Relaxed structures: amorphous Al47Hf36La17 oxide

A learned potential made each cell by melting and quenching, and DFT then relaxed it at 0 K.

A cell of the glass, with its volume free (Al18Hf14La6O64), relaxed in r2SCAN+rVV10:
102
Lattice="10.8398 0 0 0 10.8398 0 0 0 10.8398" pbc="T T T"
O 2.589 9.335 0.12
O 1.987 5.543 0.244
Al 7.467 9.373 0.228
O 4.058 7.35 0.279
Hf 2.221 0.431 0.408
Al 8.472 6.367 0.515
O 4.349 4.532 0.656
O 7.231 7.668 0.722
O 9.489 1.953 0.81
O 10.151 6.771 0.779
Al 9.884 0.267 0.856
Al 0.048 2.977 0.89
Al 3.443 5.95 1.153
O 8.07 4.879 1.373
O 8.572 10.049 1.48
O 0.609 0.167 1.702
O 5.965 1.765 1.7
O 1.838 2.987 1.742
Hf 6.245 3.791 1.882
Hf 3.459 8.765 1.911
O 3.181 10.805 2.113
Al 6.402 7.607 2.322
O 10.504 3.883 2.426
O 5.892 5.936 2.46
O 5.304 8.931 2.454
Al 8.926 4.435 2.847
O 3.233 6.479 2.797
O 1.865 8.684 3.141
Al 1.043 3.227 3.297
O 7.832 7.969 3.263
Al 8.528 9.591 3.259
O 4.79 3.641 3.353
O 7.682 3.383 3.464
Hf 1.425 10.607 3.647
La 0.535 6.842 3.668
La 5.147 1.078 3.762
O 9.176 5.786 3.931
O 10.178 9.472 3.929
O 0.64 1.701 4.041
O 7.407 10.669 4.063
Hf 4.711 5.494 4.153
O 1.337 4.448 4.49
O 3.159 0.254 4.554
O 5.625 7.316 4.897
Hf 7.696 6.814 5.006
O 6.471 5.014 5.097
Al 7.651 0.381 5.676
Al 10.83 1.404 5.705
O 6.656 1.865 5.696
O 9.864 3.152 5.652
Hf 7.869 3.732 5.709
O 0.851 10.548 5.689
Al 10.259 9.312 5.817
O 0.266 7.58 5.9
O 8.596 8.379 5.884
Al 0.543 3.942 5.996
O 3.82 5.614 5.967
O 9.371 0.473 6.067
O 4.15 2.368 6.325
O 2.766 8.318 6.374
O 8.478 5.593 6.513
O 5.205 9.655 6.463
O 1.225 2.363 6.72
Hf 4.625 7.718 6.651
La 3.164 10.782 6.823
O 1.397 5.018 7.022
Hf 3.274 3.969 7.096
Al 5.717 2.391 7.322
O 7.414 10.609 7.285
Hf 1.551 6.996 7.402
O 7.304 3.258 7.596
O 10.301 9.481 7.719
O 6.216 7.591 8.017
La 8.882 7.32 8.055
O 4.9 3.943 8.207
O 10.128 1.856 8.427
O 3.495 6.667 8.442
Hf 9.001 0.176 8.453
O 5.346 1.038 8.469
Hf 6.041 9.746 8.468
Al 1.04 2.026 8.636
O 4.136 9.227 8.685
O 1.729 0.328 8.822
O 2.32 3.321 8.823
O 0.069 6.417 8.818
O 1.601 8.342 8.957
Al 0.656 9.76 9
O 7.988 9.253 9.386
La 5.647 5.682 9.479
La 8.608 3.386 9.628
O 7.76 1.111 9.745
O 8.014 5.84 9.725
Al 3.221 8.136 9.666
O 10.324 10.398 10.135
Hf 5.855 1.414 10.518
O 1.099 2.04 10.512
O 10.641 4.22 10.514
Al 0.33 5.882 10.473
O 6.435 3.408 10.62
O 5.95 10.186 10.648
O 3.765 1.725 10.776
Hf 2.727 3.472 10.776

A cell of the glass, with its volume free (Al17Hf13La7O62), relaxed in r2SCAN+rVV10:
99
Lattice="10.7906 0 0 0 10.7906 0 0 0 10.7906" pbc="T T T"
O 9.61 0.245 0.05
La 3.007 1.034 0.004
O 5.785 2.905 0.144
Al 9.398 1.982 0.527
Al 5.532 4.583 0.617
O 6.553 0.142 0.652
O 1.543 5.182 0.949
O 6.825 8.379 1.085
Al 6.269 1.813 1.545
Hf 0.436 8.968 1.546
O 1.598 10.615 1.503
Hf 8.294 10.149 1.558
O 8.08 1.722 1.707
O 4.124 4.671 1.722
O 10.494 2.549 1.816
O 3.716 8.011 1.842
O 9.307 8.332 1.771
O 6.679 5.079 1.856
Hf 7.937 6.759 1.908
O 4.638 1.047 1.958
O 2.417 2.421 2.049
Al 2.4 4.187 2.06
O 1.235 7.526 2.603
La 5.248 9.534 2.631
O 9.435 5.581 2.698
O 10.122 10.532 2.7
Hf 0.775 1.225 2.857
O 6.263 2.86 3.115
Al 3.767 1.778 3.338
O 7.457 10.07 3.316
Al 2.881 7.629 3.378
Hf 5.344 4.941 3.475
O 6.527 6.935 3.532
La 8.832 3.22 3.552
O 1.598 4.565 3.641
Hf 0.214 6.1 3.863
O 2.427 0.86 4.031
O 3.899 6.254 4.006
O 3.893 3.408 4.07
O 3.531 9.047 4.311
O 5.021 0.956 4.562
O 10.538 1.864 4.568
Al 6.123 2.377 4.902
O 1.846 7.1 4.921
Al 2.596 4.101 5.047
O 10.159 7.567 4.96
La 9.275 10.149 4.992
Al 2.534 10.293 5.12
O 7.76 1.717 5.2
Al 6.732 7.222 5.217
O 6.017 4.148 5.305
O 0.919 9.699 5.267
O 10.365 4.991 5.475
O 7.687 5.819 5.788
Al 3.441 6.85 5.823
O 7.779 8.419 5.862
O 5.223 6.871 6.132
Al 0.974 8.146 6.069
Al 4.988 0.376 6.226
O 2.058 2.922 6.209
O 2.872 5.269 6.328
O 3.323 0.065 6.596
Hf 9.41 6.405 6.588
Hf 0.169 2.346 6.671
O 5.852 1.808 6.826
O 2.711 8.141 6.981
O 5.581 9.72 7.026
Al 7.724 1.418 7.092
Hf 6.165 5.271 7.124
O 8.272 10.523 7.129
O 0.181 0.543 7.262
O 8.997 2.65 7.276
O 10.608 7.925 7.431
Al 7.198 9.061 7.425
O 4.627 4.165 7.741
Hf 2.486 4.093 8.044
O 7.054 7.116 8.02
O 9.41 5.276 8.224
Hf 3.692 9.483 8.184
O 0.666 3.315 8.379
O 6.989 4.028 8.496
Al 8.716 3.698 8.649
Hf 5.416 2.624 8.827
O 7.231 1.447 8.908
La 10.592 9.861 8.886
O 1.961 5.703 9.044
O 4.832 0.477 9.233
O 7.301 9.331 9.242
O 2.197 10.132 9.292
O 3.406 2.826 9.408
O 4.659 8.327 9.513
Al 6.516 0.049 9.693
Hf 6.566 7.459 9.958
O 5.31 5.85 10.249
O 9.275 3.338 10.251
La 10.631 5.529 10.251
O 0.599 8.08 10.602
O 8.173 6.417 10.745
La 3.063 6.867 10.714

A cell of the glass, with its volume free (Al18Hf14La6O64), relaxed in r2SCAN+rVV10:
102
Lattice="10.9468 0 0 0 10.9468 0 0 0 10.9468" pbc="T T T"
Hf 5.419 3.575 0.224
O 6.299 8.537 0.337
O 10.343 3.285 0.437
O 8.986 6.079 0.4
La 2.36 7.086 0.376
Hf 8.01 9.779 0.433
O 10.1 9.568 0.555
Al 0.989 2.586 0.699
Al 9.995 7.772 0.689
O 0.64 0.869 0.911
O 4.1 2.151 0.925
O 1.307 5.066 0.948
Hf 7.123 6.688 1.385
O 5.584 5.137 1.549
Hf 5.47 0.723 1.584
O 8.484 8.208 1.769
O 6.261 2.584 2.065
O 0.206 7.397 2.052
O 7.341 10.802 2.153
La 8.983 2.286 2.291
O 1.47 2.931 2.343
O 3.125 7.523 2.5
Al 0.887 4.548 2.623
O 6.161 7.852 2.876
O 4.241 0.224 3.011
O 7.706 5.57 2.981
La 1.52 0.741 3.232
O 10.208 4.381 3.259
Hf 6.2 4.229 3.394
Hf 1.354 7.498 3.583
O 1.537 9.501 3.746
O 10.198 1.156 3.851
O 1.716 5.463 3.866
Hf 4.59 7.353 3.903
O 7.909 3.314 4.14
O 4.657 5.415 4.096
La 7.694 9.14 4.116
Hf 9.017 5.057 4.724
O 2.791 2.1 4.775
O 5.377 2.853 4.799
Hf 4.515 0.939 4.85
O 8.914 7.141 5.072
O 3.135 7.955 5.233
O 5.866 10.306 5.165
La 3.071 4.227 5.339
O 0.646 7.9 5.45
Al 1.78 9.374 5.533
O 7.039 5.122 5.578
O 7.527 1.155 5.664
O 5.664 7.632 5.696
O 3.099 10.615 5.674
La 9.83 1.113 6.144
Hf 7.063 3.045 6.217
O 10.498 5.503 6.326
Al 10.237 7.252 6.291
O 0.523 10.448 6.301
O 9.024 3.547 6.456
Al 6.683 6.494 6.613
O 8.307 9.675 6.602
O 4.789 1.101 6.987
Hf 6.662 10.777 7.024
Hf 3.916 7.722 7.105
O 5.641 3.781 7.392
O 2.871 6.035 7.354
Al 3.413 10.686 7.394
O 0.17 2.615 7.618
Al 10.305 4.267 7.61
O 2.275 9.099 7.564
O 10.261 8.318 7.734
O 2.907 3.279 7.755
O 5.397 6.479 7.818
O 7.931 6.999 7.769
O 4.793 9.627 7.833
Al 4.573 2.582 7.93
Al 0.541 9.595 7.861
O 7.391 1.496 8.105
Al 8.511 8.672 8.187
Al 1.603 2.168 8.483
O 2.737 0.782 8.613
Al 2.637 4.843 8.609
O 7.125 9.699 8.845
O 0.919 4.739 8.927
O 9.314 4.999 8.946
O 0.167 10.784 9.05
Al 5.103 6.267 9.489
Al 8.247 6.344 9.497
O 4.771 2.276 9.589
O 4.157 7.764 9.698
Al 7.52 1.498 9.853
O 3.898 5.035 9.922
O 8.695 8.088 9.949
Hf 5.29 9.514 9.897
O 1.974 2.461 10.207
Al 3.434 1.346 10.337
O 6.638 5.987 10.258
O 0.304 7.118 10.45
O 8.915 0.697 10.646
O 7.194 3.026 10.614
Hf 10.65 5.109 10.552
Al 10.593 0.055 10.676
O 6.431 0.269 10.69
O 3.98 10.674 10.927

A cell of the glass, with its volume free (Al18Hf13La6O62), relaxed in r2SCAN+rVV10:
99
Lattice="10.8443 0 0 0 10.8443 0 0 0 10.8443" pbc="T T T"
La 10.468 10.085 0.005
O 4.369 4.657 0.134
Al 2.614 4.942 0.193
Hf 7.857 2.849 0.267
O 1.511 0.683 0.375
O 1.83 3.427 0.378
O 5.642 7.281 0.449
La 5.813 0.19 0.75
Hf 7.852 7.625 0.816
O 8.204 9.577 0.907
O 9.378 4.016 0.995
O 4.071 1.802 1.089
O 9.662 7.059 1.202
O 2.778 6.198 1.429
O 6.583 4.173 1.458
O 1.044 8.845 1.46
Al 2.796 0.72 1.556
Hf 2.872 8.259 1.639
O 3.73 10.067 1.618
Hf 5.157 5.609 1.895
O 7.482 1.772 2.057
O 10.244 10.757 2.466
Al 10.014 4.099 2.618
O 7.153 7.011 2.63
O 6.455 9.984 2.79
O 3.647 4.559 2.926
O 0.418 5.316 2.869
O 4.605 7.59 2.932
Hf 8.29 10.82 2.99
Al 6.89 3.342 3.058
Al 2.155 5.619 3.13
O 2.117 0.887 3.205
La 10.582 7.884 3.15
O 10.472 2.577 3.306
Al 6.172 8.35 3.299
Al 0.364 1.038 3.406
O 2.096 7.475 3.55
O 8.497 4.03 3.667
O 5.931 4.879 3.729
O 5.701 2.554 4.192
O 8.662 9.165 4.163
O 7.909 1.08 4.631
Al 3.005 0.626 4.725
O 4.544 10.604 4.67
Hf 4.253 4.077 4.835
O 2.326 5.108 4.899
La 7.561 5.895 4.973
O 6.325 8.195 5.022
O 10.811 0.926 5.116
O 10.308 6.596 5.229
Hf 9.43 2.611 5.318
La 3.818 7.954 5.264
Hf 5.93 0.952 5.413
O 3.481 2.135 5.514
Al 0.773 5.381 5.681
O 2.103 10.325 5.729
O 4.857 5.917 5.759
Al 7.865 9.086 5.761
O 10.728 3.928 5.888
O 7.828 3.68 6.192
O 9.784 9.416 6.626
O 6.933 10.327 6.576
O 8.148 7.601 6.696
Hf 0.149 0.102 6.95
O 4.347 3.834 7.031
O 1.265 6.553 7.002
Hf 10.182 7.465 7.113
O 9.486 1.587 7.163
O 5.132 0.991 7.324
O 4.167 9.247 7.392
Al 2.768 10.254 7.386
Al 3.782 2.196 7.461
Al 4.839 5.437 7.458
O 2.328 1.072 7.802
Al 7.978 4.357 7.763
O 9.127 5.743 7.82
O 6.553 5.465 7.91
Al 5.719 10.072 7.865
O 1.43 9.305 7.972
Al 7.524 6.945 8.252
O 6.395 8.294 8.343
O 3.941 6.638 8.385
Hf 1.897 7.401 8.793
Al 9.624 2.004 8.908
O 0.055 0.62 8.964
O 0.106 3.194 9.116
O 10.717 7.627 9.09
O 3.532 2.648 9.225
O 8.388 3.452 9.165
Hf 4.873 8.027 9.632
O 5.26 10.051 9.619
Hf 1.603 2.077 9.746
O 1.655 5.754 9.843
O 8.03 6.762 9.909
La 10.183 5.369 10.103
O 6.105 2.249 10.337
O 2.986 8.262 10.337
O 8.922 1.276 10.437
Al 4.536 2.926 10.655

A cell of the glass, with its volume free (Al17Hf13La7O62), relaxed in r2SCAN+rVV10:
99
Lattice="10.7337 0 0 0 10.7337 0 0 0 10.7337" pbc="T T T"
O 10.594 4.411 0.041
O 8.349 3.134 0.339
O 8.158 5.837 0.341
Al 7.018 4.362 0.383
O 6.58 7.908 0.57
O 1.912 8.518 0.926
Al 5.609 9.317 0.975
O 9.421 0.507 1.171
Hf 7.571 1.374 1.342
Al 2.25 6.797 1.25
O 6.022 2.772 1.404
Hf 9.931 5.893 1.494
O 6.052 5.265 1.68
La 10.7 2.448 1.814
Al 9.826 9.561 1.835
O 2.945 1.003 1.948
Al 6.882 6.796 1.91
O 6.514 10.482 1.946
O 1.171 5.636 2.024
O 4.149 9.231 1.958
Al 2.474 9.946 1.996
O 10.23 7.81 2.291
O 0.666 10.318 2.366
O 3.392 6.572 2.555
Al 5.671 3.927 2.749
O 9.708 4.304 2.748
O 8.289 6.34 2.937
O 8.463 1.888 3.042
Al 3.048 2.231 3.207
O 6.072 7.776 3.209
O 8.67 9.432 3.192
O 4.036 3.686 3.255
O 1.513 3.174 3.466
Hf 2.139 5.365 3.789
Hf 4.059 8.115 3.755
O 2.441 9.359 3.84
O 6.937 4.018 4.008
Al 8.595 4.768 4.026
Hf 6.804 9.674 4.028
Al 0.884 10.107 4.098
Hf 9.445 7.66 4.223
O 6.239 0.816 4.535
O 0.576 6.506 4.52
O 0.296 0.862 4.768
O 2.966 1.516 4.823
Hf 7.713 2.151 4.903
O 3.413 6.675 5.082
O 5.15 9.081 5.157
O 10.623 9.063 5.159
O 9.303 3.543 5.353
O 8.71 5.995 5.361
O 7.842 8.483 5.359
Hf 1.344 2.467 5.556
O 2.019 4.43 5.621
La 6.377 6.857 6.045
O 8.509 0.817 6.185
La 4.593 1.086 6.474
O 6.589 2.653 6.544
La 1.575 7.493 6.458
Hf 10.292 10.633 6.59
Al 3.121 4.373 7.001
O 1.454 9.853 6.983
Hf 9.231 4.714 7.057
O 0.343 1.645 7.155
O 2.684 2.673 7.247
O 4.816 4.719 7.3
O 7.397 5.323 7.552
O 6.19 10.48 7.569
O 2.422 5.656 7.946
O 10.119 6.411 7.871
Al 6.306 3.834 8.033
Hf 7.529 1.157 8.068
O 3.824 8.577 8.088
O 0.025 3.996 8.336
O 6.324 7.794 8.33
O 9.288 10.402 8.342
O 8.375 3.143 8.367
O 3.271 0.471 8.526
Al 5.37 9.293 8.543
Al 2.385 9.589 8.493
O 5.76 2.167 8.712
O 1.418 7.99 8.847
Hf 1.557 1.627 8.853
La 4.436 6.279 9.248
Hf 0.865 5.656 9.307
La 8.372 7.49 9.432
Al 9.613 3.302 9.7
O 6.01 4.571 9.705
O 1.253 10.37 9.751
O 10.444 1.742 9.91
Al 9.523 0.179 10.084
O 7.74 0.686 10.057
O 2.488 2.703 10.153
O 5.134 9.952 10.164
Al 0.713 8.652 10.325
La 4.418 1.595 10.491
O 2.589 5.978 10.503
O 10.662 6.958 10.559
O 9.757 9.215 10.719

A cell of the glass, with its volume free (Al18Hf14La6O64), relaxed in r2SCAN+rVV10:
102
Lattice="10.9562 0 0 0 10.9562 0 0 0 10.9562" pbc="T T T"
La 9.96 10.319 0.063
O 4.885 0.084 0.23
O 4.559 6.103 0.231
Hf 3.137 9.77 0.207
O 10.895 1.956 0.341
Al 0.66 7.482 0.42
O 9.846 7.748 0.434
Al 9.994 3.447 0.487
O 7.494 9.835 0.515
Hf 3.771 3.89 0.595
Al 6.995 2.992 0.927
La 6.916 7.298 1.211
Al 6.28 10.824 1.312
O 3.078 2.352 1.545
Hf 1.407 1.216 1.569
O 1.647 6.678 1.604
O 4.385 8.717 1.555
O 7.085 1.407 1.7
O 9.889 4.302 2.044
O 2.492 10.433 2.017
Hf 3.634 6.905 2.05
O 10.641 10.874 2.13
O 6.851 4.232 2.179
O 3.614 4.825 2.377
O 0.687 2.435 2.972
O 8.224 6.686 3.009
O 5.686 10.643 2.968
O 5.315 6.502 3.129
La 1.339 4.606 3.324
Hf 8.412 4.669 3.431
Hf 3.851 9.878 3.475
Al 10.012 10.251 3.644
O 2.953 8.038 3.696
Hf 6.984 1.252 3.826
O 5.335 2.463 3.907
O 8.626 2.492 3.855
O 10.343 8.579 3.885
Hf 5.076 4.652 3.978
Al 10.355 2.184 4.13
O 8.27 10.49 4.054
O 2.777 0.664 4.264
Al 9.115 7.473 4.282
O 10.733 0.555 4.684
Al 3.762 2.068 4.672
O 3.227 3.723 4.692
O 6.931 4.623 4.845
O 1.086 6.356 4.917
O 9.38 5.874 5.069
Al 1.88 7.94 5.107
O 10.861 3.448 5.208
O 4.464 9.697 5.348
Al 1.392 0.284 5.376
O 6.615 0.558 5.698
O 8.197 8.22 5.69
O 1.429 9.546 5.685
O 4.734 5.49 5.847
Al 7.662 10.063 5.76
Al 10.804 5.996 6.126
O 4.242 1.637 6.326
O 1.322 1.51 6.64
La 7.003 6.12 6.646
O 2.748 7.569 6.627
O 9.175 10.33 6.764
Al 0.274 3.02 6.909
Hf 4.924 10.776 6.9
O 10.67 7.562 7
Al 3.775 6.308 7.071
Al 9.3 8.594 7.103
O 0.267 4.804 7.301
O 6.589 9.494 7.258
La 4.632 3.504 7.525
O 9.609 2.333 7.633
Al 9.656 0.57 7.985
O 6.813 3.823 7.971
O 8.779 5.565 8.016
O 3.163 10.616 8.022
O 2.948 5.133 8.096
O 5.141 6.544 8.158
La 1.564 8.747 8.236
O 1.038 2.919 8.615
Hf 1.94 1.157 8.716
O 0.217 10.88 8.658
O 5.808 0.518 8.784
Hf 8.567 3.708 8.784
O 8.695 8.391 8.762
Hf 1.254 4.85 9.155
Hf 7.042 9.809 9.236
O 8.545 0.246 9.295
O 3.644 2.293 9.298
Hf 9.357 6.618 9.737
O 0.621 6.762 9.685
Al 4.757 7.178 9.751
O 3.369 8.249 9.768
Al 4.961 1.409 10.046
O 10.197 4.576 10.027
O 6.072 8.274 10.037
O 2.138 0.504 10.614
O 7.783 5.938 10.598
O 8.339 3.066 10.759
O 5.538 2.893 10.889
O 2.038 4.372 10.894
O 1.181 9.085 10.908
